Relaxed crystal structures

V2O3 (R-3c), relaxed in r2SCAN+U:
{"group": "R-3c", "cell": {"a": 5.032, "c": 13.897}, "sites": [["V", "12c", 0, 0, 0.351], ["O", "18e", 0.3044, 0, 0.25]]}
